Crystal record: LaZn4In (Cmmm)

LaZn4In was built from LaCu4In (Cmmm; itself a constructed crystal) by replacing Cu by Zn.

Structure relaxed by r2SCAN in a DFT program. Relaxed separately: the hybrid HSE06.

Computing times, on virtual CPUs of a shared AMD EPYC server
Method | k-points | One run
r2SCAN | 8×8×9 | 63 s on 1 CPU
r2SCAN+SOC | 8×8×9 | 69 s on 2 CPUs
HSE06 | 7×7×7 | 60 s on 4 CPUs
HSE03 | 7×7×7 | 59 s on 4 CPUs
One run is the wall time to compute the 6-atom cell from scratch, at fixed geometry with those k-points, plus any analysis of its bands, orbitals and charges, which differs between methods.

The plasma energy is the unscreened one, from the bands' slopes on the Fermi surface, which was sampled on a fine grid of its own, and not on the k-mesh. It is not the plasmon's energy, which is shifted by transitions between bands. Among metals that have been measured, Drude fits to optical data mostly come within 10% of such values for simple and noble metals. They are up to about 40% lower for transition metals and their compounds, and lower still for strongly correlated ones. The mean over directions is a root mean square. The resistivity is only the part that phonons cause in a perfect, ordered crystal, by the Boltzmann equation with harmonic phonons and no thermal expansion. In tests, half of 74 compounds measured 1.1 to 2 times r2SCAN's value, or 1.2 to 2.1 times PBEsol's, in part from their defects. A quarter measured more, carbides often several times as much, and a few about a third less than was computed. The mean over directions is the inverse of the mean conductivity, and is near a polycrystal's value. HSE06 tends to make a metal's bands too wide and its moments too large, so a GGA is often nearer to measurement.

The crystal is orthorhombic (Cmmm). Its primitive cell in POSCAR format:
LaZn4In
1.0
2.6879 -5.0784 0
2.6879 5.0784 0
0 0 4.2672
Zn In La
4 1 1
Direct
0 0.5 0.5
0.5 0 0.5
0.6908 0.3092 0
0.3092 0.6908 0
0.5 0.5 0.5
0 0 0

Property | Method and value
Formation energy (eV/atom) | r2SCAN gives −0.360, HSE06 gives −0.358
Volume per atom (Å³) | r2SCAN gives 19.42, HSE06 gives 19.91
Resistivity from phonons at 300 K (mean over directions), in μΩ cm | r2SCAN gives 19.0
Drude plasma energy (mean over directions), in eV | r2SCAN gives 4.48

It has no band gap in r2SCAN. It has none in HSE06 or HSE03 either.

At 0 K, r2SCAN finds no imaginary vibration in a supercell of 72 atoms.